Relaxed structures: C2/m NbTe2(20-1) on Fm-3m Cu(110)

3 cells of NbTe2(20-1) on 12 of Cu(110), with [112] along [1-10]; the film is strained by +2.9% and −2.2% in the plane and +0.1% along its normal. The learned potential PET-MAD placed the film on the substrate, for up to three pairs of terminations. DFT then relaxed up to 6 Å on each side of the interface, with the rest of the substrate held and the rest of the film rigid, and the same atoms of each slab alone.

The interface (120 Cu, 18 Nb and 36 Te atoms), relaxed in r2SCAN+rVV10:
174
Lattice="-10.0957 0 0 -2.5239 -10.7081 0 0 0 38.4" pbc="T T F"
Cu -11.354 -8.925 7.292
Cu -8.83 -8.925 7.292
Cu -6.306 -8.925 7.292
Cu -3.782 -8.925 7.292
Cu -11.354 -5.356 7.292
Cu -8.83 -5.356 7.292
Cu -6.306 -5.356 7.292
Cu -3.782 -5.356 7.292
Cu -8.83 -1.787 7.292
Cu -6.306 -1.787 7.292
Cu -3.782 -1.787 7.292
Cu -1.258 -1.787 7.292
Cu -10.092 -7.141 8.427
Cu -7.568 -7.141 8.427
Cu -5.044 -7.141 8.427
Cu -2.52 -7.141 8.427
Cu -10.092 -3.571 8.427
Cu -7.568 -3.571 8.427
Cu -5.044 -3.571 8.427
Cu -2.52 -3.571 8.427
Cu -10.092 -0.002 8.427
Cu -7.568 -0.002 8.427
Cu -5.044 -0.002 8.427
Cu -2.52 -0.002 8.427
Cu -11.353 -8.923 9.724
Cu -8.829 -8.923 9.724
Cu -6.305 -8.923 9.724
Cu -3.781 -8.923 9.724
Cu -11.353 -5.354 9.724
Cu -8.829 -5.354 9.724
Cu -6.305 -5.354 9.724
Cu -3.781 -5.354 9.724
Cu -8.829 -1.784 9.724
Cu -6.305 -1.784 9.724
Cu -3.781 -1.784 9.724
Cu -1.257 -1.784 9.724
Cu -10.094 -7.139 10.96
Cu -7.57 -7.139 10.96
Cu -5.046 -7.139 10.96
Cu -2.523 -7.139 10.96
Cu -10.094 -3.57 10.96
Cu -7.57 -3.57 10.96
Cu -5.046 -3.57 10.96
Cu -2.523 -3.57 10.96
Cu -10.094 0 10.96
Cu -7.57 0 10.96
Cu -5.046 0 10.96
Cu -2.523 0 10.96
Cu -11.358 -8.924 12.198
Cu -8.834 -8.924 12.198
Cu -6.31 -8.924 12.198
Cu -3.786 -8.924 12.198
Cu -8.834 -5.354 12.198
Cu -6.31 -5.354 12.198
Cu -3.786 -5.354 12.198
Cu -1.262 -5.354 12.198
Cu -8.834 -1.785 12.198
Cu -6.31 -1.785 12.198
Cu -3.786 -1.785 12.198
Cu -1.262 -1.785 12.198
Cu -5.046 -7.141 13.449
Cu -5.049 -3.568 13.444
Cu -7.577 -10.702 13.452
Cu -5.042 -10.706 13.466
Cu -10.1 -7.133 13.474
Cu -7.579 -7.137 13.47
Cu -2.523 -7.143 13.477
Cu -10.094 -3.57 13.485
Cu -7.578 -3.574 13.47
Cu -2.522 -3.564 13.467
Cu -10.092 -0.005 13.483
Cu -7.576 0.001 13.468
Cu -11.354 -8.927 14.728
Cu -8.848 -8.919 14.712
Cu -6.314 -8.914 14.701
Cu -3.781 -8.934 14.712
Cu -8.84 -5.353 14.742
Cu -6.319 -5.354 14.694
Cu -3.777 -5.35 14.687
Cu -1.265 -5.353 14.725
Cu -8.831 -1.789 14.732
Cu -6.323 -1.786 14.69
Cu -3.782 -1.77 14.691
Cu -1.262 -1.787 14.729
Cu -5.042 -7.127 15.918
Cu -5.05 -3.563 15.899
Cu -5.061 0.001 15.925
Cu -5.048 -10.695 15.984
Cu -2.522 -7.154 15.992
Cu -10.096 -7.137 15.999
Cu -7.586 -7.137 15.995
Cu -10.094 -3.567 16.022
Cu -7.583 -3.571 15.997
Cu -2.52 -3.564 15.983
Cu -10.091 -0.009 16.01
Cu -7.576 -0.007 15.989
Cu -8.836 -8.931 17.236
Cu -6.318 -8.919 17.205
Cu -3.782 -8.924 17.238
Cu -11.348 -5.354 17.241
Cu -6.327 -5.35 17.186
Cu -3.752 -5.35 17.187
Cu -6.321 -1.801 17.193
Cu -3.772 -1.794 17.19
Cu -11.363 -8.936 17.253
Cu -8.842 -5.337 17.302
Cu -8.86 -1.784 17.275
Cu -1.266 -1.768 17.261
Cu -5.015 -7.111 18.31
Cu -5.03 -3.587 18.277
Cu -5.06 -0.022 18.323
Cu -2.567 -10.675 18.502
Cu -10.103 -7.152 18.466
Cu -7.555 -7.157 18.488
Cu -2.499 -7.111 18.46
Cu -7.574 -3.551 18.508
Cu -2.499 -3.563 18.459
Cu -10.14 -3.543 18.53
Cu -7.592 -0.041 18.467
Cu -2.541 -0.003 18.453
Te -9.485 -9.026 20.44
Te -8.641 -5.491 20.351
Te -5.886 -7.86 20.541
Te -5.066 -4.296 20.634
Te -7.707 -1.907 20.598
Te -4.156 -0.706 20.578
Te -1.355 -3.188 20.911
Te -3.047 -10.282 21.012
Te -2.257 -6.731 20.991
Nb -8.012 -7.52 22.429
Nb -7.267 -4.163 22.425
Nb -5.597 -9.741 22.463
Nb -4.789 -6.262 22.471
Nb -10.326 -5.315 22.486
Nb -3.901 -2.639 22.492
Nb -9.519 -1.731 22.538
Nb -6.248 -0.15 22.461
Nb -11.156 -8.796 22.559
Te -2.774 -4.79 23.915
Te -1.937 -1.203 23.927
Te -3.613 -8.354 23.961
Te -5.833 -2.372 24.272
Te -7.405 -9.48 24.427
Te -6.601 -5.978 24.417
Te -9.232 -3.675 24.434
Te -8.339 -0.057 24.43
Te -10.029 -7.186 24.459
Te -3.24 -10.382 27.212
Te -2.398 -6.813 27.212
Te -1.557 -3.243 27.212
Te -5.852 -8.047 27.268
Te -5.011 -4.478 27.268
Te -4.169 -0.908 27.268
Te -9.638 -9.232 27.763
Te -8.797 -5.662 27.763
Te -7.956 -2.093 27.763
Nb -2.122 -8.746 29.115
Nb -1.281 -5.177 29.115
Nb -0.44 -1.607 29.115
Nb -5.315 -10.043 29.185
Nb -7.654 -7.79 29.224
Nb -4.474 -6.474 29.185
Nb -6.813 -4.22 29.224
Nb -3.633 -2.904 29.185
Nb -5.972 -0.651 29.224
Te -10.243 -7.304 30.61
Te -9.401 -3.735 30.61
Te -8.56 -0.166 30.61
Te -7.401 -9.719 31.145
Te -3.892 -8.48 31.106
Te -6.56 -6.15 31.145
Te -3.051 -4.911 31.106
Te -5.719 -2.581 31.145
Te -2.21 -1.342 31.106

The strained slab of C2/m NbTe2(20-1) alone (18 Nb and 36 Te atoms), relaxed in r2SCAN+rVV10:
54
Lattice="-10.0957 0 0 -2.5239 -10.7081 0 0 0 24" pbc="T T F"
Te -9.339 -8.978 6.71
Te -5.847 -7.823 6.674
Te -8.533 -5.495 6.711
Te -5.031 -4.279 6.697
Te -4.149 -0.639 6.666
Te -7.594 -1.903 6.85
Te -2.965 -10.203 7.296
Te -2.143 -6.629 7.27
Te -1.285 -3.061 7.3
Nb -5.552 -9.738 8.635
Nb -4.73 -6.222 8.636
Nb -3.888 -2.588 8.583
Nb -7.879 -7.473 8.694
Nb -7.117 -4.12 8.692
Nb -6.135 -0.125 8.685
Nb -11.061 -8.709 8.762
Nb -10.241 -5.185 8.771
Nb -9.378 -1.607 8.785
Te -3.555 -8.304 10.098
Te -2.74 -4.72 10.066
Te -1.89 -1.161 10.075
Te -5.695 -2.322 10.493
Te -7.297 -9.443 10.648
Te -10.744 -10.665 10.662
Te -9.929 -7.114 10.689
Te -6.474 -5.94 10.651
Te -9.097 -3.57 10.683
Te -3.098 -10.359 13.379
Te -5.71 -8.024 13.434
Te -2.257 -6.789 13.379
Te -4.869 -4.455 13.434
Te -1.415 -3.22 13.379
Te -4.028 -0.885 13.434
Te -9.497 -9.208 13.929
Te -8.655 -5.639 13.929
Te -7.814 -2.07 13.929
Nb -12.076 -8.723 15.281
Nb -11.235 -5.154 15.281
Nb -10.394 -1.584 15.281
Nb -5.174 -10.02 15.351
Nb -7.513 -7.766 15.39
Nb -4.332 -6.451 15.351
Nb -6.671 -4.197 15.39
Nb -3.491 -2.881 15.351
Nb -5.83 -0.628 15.39
Te -10.101 -7.281 16.776
Te -9.26 -3.712 16.776
Te -8.418 -0.142 16.776
Te -7.26 -9.696 17.311
Te -3.751 -8.457 17.272
Te -6.418 -6.127 17.311
Te -2.909 -4.888 17.272
Te -5.577 -2.558 17.311
Te -2.068 -1.319 17.272
